Relaxed structures from a DFT study of SiCl2SiCl3 adsorbed on Mo/Si-terminated tetragonal MoSi2(110)

They can include metastable forms and reference structures, such as a clean host or a free molecule. Learned potentials proposed many of the starting structures, and made any amorphous part.

A slab (Cl5Mo28Si58), relaxed in rev-vdW-DF2 with the first 42 atoms held:
91
Lattice="12.0174 0 0 -6.0044 10.4182 0 0 0 25" pbc="T T F"
Si 10.746 0.245 6
Mo 8.155 0.744 6
Si 5.564 1.243 6
Si 3.021 1.733 6
Mo 0.43 2.232 6
Si 9.857 2.732 6
Si 7.314 3.222 6
Mo 4.723 3.721 6
Si 2.132 4.22 6
Si -0.411 4.71 6
Mo -3.002 5.209 6
Si 6.424 5.708 6
Si 3.881 6.198 6
Mo 1.29 6.697 6
Si -1.301 7.197 6
Si -3.844 7.686 6
Mo 5.583 8.186 6
Si 2.992 8.685 6
Si 0.449 9.175 6
Mo -2.142 9.674 6
Si -4.733 10.173 6
Mo 0 0 8.274
Si 9.426 0.499 8.274
Si 6.884 0.989 8.274
Mo 4.293 1.488 8.274
Si 1.702 1.988 8.274
Si -0.841 2.477 8.274
Mo 8.585 2.977 8.274
Si 5.994 3.476 8.274
Si 3.451 3.966 8.274
Mo 0.86 4.465 8.274
Si -1.731 4.964 8.274
Si 7.744 5.454 8.274
Mo 5.153 5.953 8.274
Si 2.562 6.452 8.274
Si 0.019 6.942 8.274
Mo -2.572 7.441 8.274
Si 6.854 7.941 8.274
Si 4.312 8.431 8.274
Mo 1.721 8.93 8.274
Si -0.871 9.429 8.274
Si -3.413 9.919 8.274
Mo 8.161 0.748 10.508
Si 5.583 1.236 10.546
Mo 0.428 2.248 10.529
Mo 4.729 3.72 10.524
Mo -3.002 5.209 10.527
Mo 1.283 6.69 10.516
Mo 5.578 8.164 10.537
Mo -2.142 9.68 10.526
Si 10.749 0.245 10.568
Si 3.005 1.727 10.55
Si 9.86 2.733 10.575
Si 7.322 3.22 10.565
Si 2.118 4.221 10.556
Si -0.417 4.714 10.587
Si 6.428 5.704 10.582
Si 3.883 6.195 10.564
Si -1.302 7.2 10.572
Si -3.846 7.686 10.576
Si 2.991 8.691 10.563
Si 0.446 9.179 10.572
Si -4.736 10.167 10.573
Mo 4.289 1.499 12.725
Mo 8.586 2.973 12.726
Si 3.455 3.931 12.725
Mo -2.572 7.446 12.727
Mo 1.721 8.943 12.716
Mo 6.012 10.414 12.722
Si 9.405 0.509 12.823
Si 6.902 0.995 12.821
Si 1.682 1.951 12.825
Si -0.807 2.466 12.841
Si 5.992 3.458 12.805
Mo 0.904 4.474 12.783
Si -1.757 4.969 12.847
Si 7.778 5.455 12.841
Mo 5.107 5.912 12.783
Si 2.531 6.517 12.755
Si 0.041 6.967 12.83
Si 6.819 7.946 12.848
Si 4.331 8.457 12.825
Si -3.386 9.909 12.848
Si -0.901 9.436 12.859
Si 4.252 2.046 15.145
Cl 1.369 4.643 15.434
Cl 4.653 5.914 15.418
Si 3.436 4.189 15.95
Cl 6.088 2.299 16.209
Cl 3.04 0.943 16.493
Cl 3.363 4.401 17.992

A slab (Cl5Mo28Si58), relaxed in rev-vdW-DF2 with the first 42 atoms held:
91
Lattice="12.0174 0 0 -6.0044 10.4182 0 0 0 25" pbc="T T F"
Si 10.746 0.245 6
Mo 8.155 0.744 6
Si 5.564 1.243 6
Si 3.021 1.733 6
Mo 0.43 2.232 6
Si 9.857 2.732 6
Si 7.314 3.222 6
Mo 4.723 3.721 6
Si 2.132 4.22 6
Si -0.411 4.71 6
Mo -3.002 5.209 6
Si 6.424 5.708 6
Si 3.881 6.198 6
Mo 1.29 6.697 6
Si -1.301 7.197 6
Si -3.844 7.686 6
Mo 5.583 8.186 6
Si 2.992 8.685 6
Si 0.449 9.175 6
Mo -2.142 9.674 6
Si -4.733 10.173 6
Mo 0 0 8.274
Si 9.426 0.499 8.274
Si 6.884 0.989 8.274
Mo 4.293 1.488 8.274
Si 1.702 1.988 8.274
Si -0.841 2.477 8.274
Mo 8.585 2.977 8.274
Si 5.994 3.476 8.274
Si 3.451 3.966 8.274
Mo 0.86 4.465 8.274
Si -1.731 4.964 8.274
Si 7.744 5.454 8.274
Mo 5.153 5.953 8.274
Si 2.562 6.452 8.274
Si 0.019 6.942 8.274
Mo -2.572 7.441 8.274
Si 6.854 7.941 8.274
Si 4.312 8.431 8.274
Mo 1.721 8.93 8.274
Si -0.871 9.429 8.274
Si -3.413 9.919 8.274
Mo 8.161 0.744 10.524
Mo 0.43 2.232 10.527
Mo 4.715 3.714 10.516
Mo 9.01 5.188 10.537
Mo 1.291 6.704 10.527
Mo 5.589 8.189 10.509
Si 3.01 8.678 10.547
Mo -2.145 9.69 10.528
Si 10.754 0.244 10.565
Si 5.55 1.245 10.555
Si 3.015 1.738 10.587
Si 9.861 2.728 10.582
Si 7.315 3.218 10.564
Si 2.13 4.223 10.572
Si -0.413 4.71 10.576
Si 6.423 5.715 10.563
Si 3.878 6.202 10.572
Si -1.304 7.19 10.572
Si -3.841 7.687 10.568
Si 0.433 9.169 10.551
Si -4.73 10.175 10.575
Si 6.886 0.956 12.724
Mo 0.861 4.47 12.727
Mo 5.153 5.966 12.716
Mo -2.574 7.438 12.722
Mo 1.716 8.942 12.727
Mo -6.003 10.415 12.726
Si 9.424 0.482 12.804
Mo 4.336 1.497 12.782
Si 1.675 1.993 12.847
Si -0.807 2.478 12.841
Mo 8.54 2.936 12.782
Si 5.964 3.54 12.754
Si 3.474 3.991 12.83
Si -1.766 4.97 12.848
Si 7.763 5.481 12.824
Si 0.046 6.933 12.848
Si 6.833 7.952 12.824
Si 4.33 8.436 12.82
Si -0.891 9.393 12.825
Si -3.378 9.908 12.841
Si 2.531 6.461 12.859
Si 1.678 9.495 15.147
Cl 4.798 1.667 15.432
Cl 8.081 2.943 15.418
Si 6.866 1.218 15.951
Cl 3.51 9.753 16.218
Cl 0.463 8.394 16.495
Cl 6.787 1.433 17.993

A slab (Cl5Mo28Si58), relaxed in rev-vdW-DF2 with the first 42 atoms held:
91
Lattice="12.0174 0 0 -6.0044 10.4182 0 0 0 25" pbc="T T F"
Si 10.746 0.245 6
Mo 8.155 0.744 6
Si 5.564 1.243 6
Si 3.021 1.733 6
Mo 0.43 2.232 6
Si 9.857 2.732 6
Si 7.314 3.222 6
Mo 4.723 3.721 6
Si 2.132 4.22 6
Si -0.411 4.71 6
Mo -3.002 5.209 6
Si 6.424 5.708 6
Si 3.881 6.198 6
Mo 1.29 6.697 6
Si -1.301 7.197 6
Si -3.844 7.686 6
Mo 5.583 8.186 6
Si 2.992 8.685 6
Si 0.449 9.175 6
Mo -2.142 9.674 6
Si -4.733 10.173 6
Mo 0 0 8.274
Si 9.426 0.499 8.274
Si 6.884 0.989 8.274
Mo 4.293 1.488 8.274
Si 1.702 1.988 8.274
Si -0.841 2.477 8.274
Mo 8.585 2.977 8.274
Si 5.994 3.476 8.274
Si 3.451 3.966 8.274
Mo 0.86 4.465 8.274
Si -1.731 4.964 8.274
Si 7.744 5.454 8.274
Mo 5.153 5.953 8.274
Si 2.562 6.452 8.274
Si 0.019 6.942 8.274
Mo -2.572 7.441 8.274
Si 6.854 7.941 8.274
Si 4.312 8.431 8.274
Mo 1.721 8.93 8.274
Si -0.871 9.429 8.274
Si -3.413 9.919 8.274
Mo 8.15 0.742 10.518
Si 3.046 1.725 10.527
Mo 0.428 2.233 10.505
Si 9.834 2.735 10.534
Mo 4.721 3.707 10.535
Mo 9.015 5.207 10.517
Mo 1.289 6.68 10.531
Mo 5.587 8.212 10.546
Mo -2.133 9.679 10.518
Si 10.732 0.252 10.563
Si 5.574 1.236 10.581
Si 7.304 3.225 10.57
Si 2.133 4.225 10.579
Si -0.415 4.71 10.581
Si 6.423 5.717 10.574
Si 3.885 6.205 10.575
Si -1.298 7.19 10.568
Si -3.846 7.684 10.578
Si 2.994 8.68 10.583
Si 0.453 9.166 10.568
Si -4.724 10.176 10.56
Si 1.766 1.985 12.662
Si -0.919 2.479 12.708
Mo 8.572 2.968 12.712
Mo 5.159 5.968 12.727
Mo -2.568 7.435 12.722
Mo 1.716 8.917 12.726
Mo 0.034 0.106 12.774
Si 6.924 0.978 12.836
Mo 4.274 1.461 12.771
Si 5.96 3.497 12.845
Si 3.498 4.004 12.825
Mo 0.852 4.407 12.777
Si -1.77 4.964 12.832
Si 7.767 5.445 12.836
Si 2.528 6.454 12.845
Si 0.043 6.928 12.843
Si -0.88 9.402 12.811
Si -3.391 9.873 12.799
Si 9.386 0.495 12.853
Si 6.819 7.972 12.887
Si 4.362 8.45 12.886
Si 0.404 1.026 15.037
Cl 0.725 3.404 15.236
Cl 4.206 1.552 15.416
Si 2.431 0.653 16.268
Cl -3.142 9.04 16.343
Cl 11.054 0.866 16.628
Cl 2.478 1.377 18.19

A slab (Cl5Mo28Si58), relaxed in rev-vdW-DF2 with the first 42 atoms held:
91
Lattice="12.0174 0 0 -6.0044 10.4182 0 0 0 25" pbc="T T F"
Si 10.746 0.245 6
Mo 8.155 0.744 6
Si 5.564 1.243 6
Si 3.021 1.733 6
Mo 0.43 2.232 6
Si 9.857 2.732 6
Si 7.314 3.222 6
Mo 4.723 3.721 6
Si 2.132 4.22 6
Si -0.411 4.71 6
Mo -3.002 5.209 6
Si 6.424 5.708 6
Si 3.881 6.198 6
Mo 1.29 6.697 6
Si -1.301 7.197 6
Si -3.844 7.686 6
Mo 5.583 8.186 6
Si 2.992 8.685 6
Si 0.449 9.175 6
Mo -2.142 9.674 6
Si -4.733 10.173 6
Mo 0 0 8.274
Si 9.426 0.499 8.274
Si 6.884 0.989 8.274
Mo 4.293 1.488 8.274
Si 1.702 1.988 8.274
Si -0.841 2.477 8.274
Mo 8.585 2.977 8.274
Si 5.994 3.476 8.274
Si 3.451 3.966 8.274
Mo 0.86 4.465 8.274
Si -1.731 4.964 8.274
Si 7.744 5.454 8.274
Mo 5.153 5.953 8.274
Si 2.562 6.452 8.274
Si 0.019 6.942 8.274
Mo -2.572 7.441 8.274
Si 6.854 7.941 8.274
Si 4.312 8.431 8.274
Mo 1.721 8.93 8.274
Si -0.871 9.429 8.274
Si -3.413 9.919 8.274
Si 10.747 0.245 10.537
Mo 8.147 0.746 10.51
Si 5.546 1.247 10.543
Mo 0.428 2.223 10.527
Mo 4.721 3.723 10.517
Mo 9.012 5.19 10.536
Mo 1.293 6.717 10.54
Mo 5.586 8.194 10.525
Mo -2.138 9.673 10.517
Si 3.014 1.737 10.576
Si 9.858 2.731 10.574
Si 7.309 3.223 10.577
Si 2.13 4.223 10.57
Si -0.41 4.712 10.573
Si 6.425 5.709 10.572
Si 3.88 6.2 10.574
Si -1.303 7.194 10.575
Si -3.843 7.682 10.578
Si 2.992 8.686 10.572
Si 0.445 9.174 10.578
Si -4.71 10.168 10.55
Mo 12.003 0.002 12.734
Si 9.444 0.494 12.723
Si 6.838 0.997 12.716
Mo 4.285 1.491 12.72
Mo 0.861 4.467 12.724
Mo 5.155 5.961 12.726
Mo -2.574 7.432 12.731
Si -0.797 2.485 12.829
Mo 8.575 2.92 12.778
Si 5.952 3.482 12.826
Si 3.473 3.962 12.833
Si -1.757 4.973 12.839
Si 7.768 5.456 12.841
Si 2.534 6.446 12.842
Si 0.047 6.94 12.843
Si 6.833 7.947 12.848
Si 4.35 8.416 12.82
Mo 1.735 8.987 12.78
Si -0.921 9.431 12.834
Si -3.398 9.917 12.845
Si 1.666 1.996 12.851
Si 11.52 0.082 15.17
Cl 8.424 2.51 15.415
Cl 1.738 9.414 15.419
Si 9.216 0.533 15.904
Cl 0.276 1.604 16.429
Cl 5.628 8.772 16.4
Cl 8.99 0.58 17.949

A slab (Cl5Mo28Si58), relaxed in rev-vdW-DF2 with the first 42 atoms held:
91
Lattice="12.0174 0 0 -6.0044 10.4182 0 0 0 25" pbc="T T F"
Si 10.746 0.245 6
Mo 8.155 0.744 6
Si 5.564 1.243 6
Si 3.021 1.733 6
Mo 0.43 2.232 6
Si 9.857 2.732 6
Si 7.314 3.222 6
Mo 4.723 3.721 6
Si 2.132 4.22 6
Si -0.411 4.71 6
Mo -3.002 5.209 6
Si 6.424 5.708 6
Si 3.881 6.198 6
Mo 1.29 6.697 6
Si -1.301 7.197 6
Si -3.844 7.686 6
Mo 5.583 8.186 6
Si 2.992 8.685 6
Si 0.449 9.175 6
Mo -2.142 9.674 6
Si -4.733 10.173 6
Mo 0 0 8.274
Si 9.426 0.499 8.274
Si 6.884 0.989 8.274
Mo 4.293 1.488 8.274
Si 1.702 1.988 8.274
Si -0.841 2.477 8.274
Mo 8.585 2.977 8.274
Si 5.994 3.476 8.274
Si 3.451 3.966 8.274
Mo 0.86 4.465 8.274
Si -1.731 4.964 8.274
Si 7.744 5.454 8.274
Mo 5.153 5.953 8.274
Si 2.562 6.452 8.274
Si 0.019 6.942 8.274
Mo -2.572 7.441 8.274
Si 6.854 7.941 8.274
Si 4.312 8.431 8.274
Mo 1.721 8.93 8.274
Si -0.871 9.429 8.274
Si -3.413 9.919 8.274
Mo 8.153 0.73 10.535
Mo 0.43 2.23 10.517
Mo 4.721 3.703 10.531
Mo -2.998 5.235 10.546
Mo 1.3 6.702 10.519
Mo 5.578 8.183 10.518
Si 0.473 9.166 10.527
Mo -2.144 9.675 10.505
Si -4.755 10.176 10.533
Si 10.736 0.248 10.569
Si 5.565 1.248 10.579
Si 3.018 1.734 10.581
Si 9.855 2.74 10.574
Si 7.317 3.228 10.575
Si 2.134 4.213 10.568
Si -0.414 4.707 10.578
Si 6.426 5.703 10.583
Si 3.886 6.189 10.568
Si -1.292 7.199 10.561
Si -3.857 7.693 10.563
Si 3.002 8.678 10.581
Mo 8.591 2.991 12.727
Mo 0.865 4.458 12.722
Mo 5.148 5.94 12.726
Si -0.805 9.426 12.662
Si -3.492 9.92 12.707
Mo 6 10.409 12.711
Si 9.392 0.52 12.845
Si 6.931 1.027 12.825
Mo 4.284 1.431 12.777
Si 1.662 1.988 12.832
Si -0.818 2.469 12.836
Si 5.961 3.477 12.845
Si 3.475 3.951 12.843
Si 2.552 6.425 12.811
Si 0.041 6.896 12.8
Mo -2.538 7.547 12.774
Si 4.352 8.419 12.836
Mo 1.703 8.902 12.77
Si -1.766 4.995 12.888
Si 7.795 5.473 12.886
Si 6.814 7.936 12.854
Si -2.164 8.47 15.036
Cl 4.149 0.428 15.238
Cl 1.641 8.991 15.415
Cl 0.292 6.065 16.346
Si -0.135 8.097 16.268
Cl -3.524 8.299 16.633
Cl -0.087 8.824 18.188
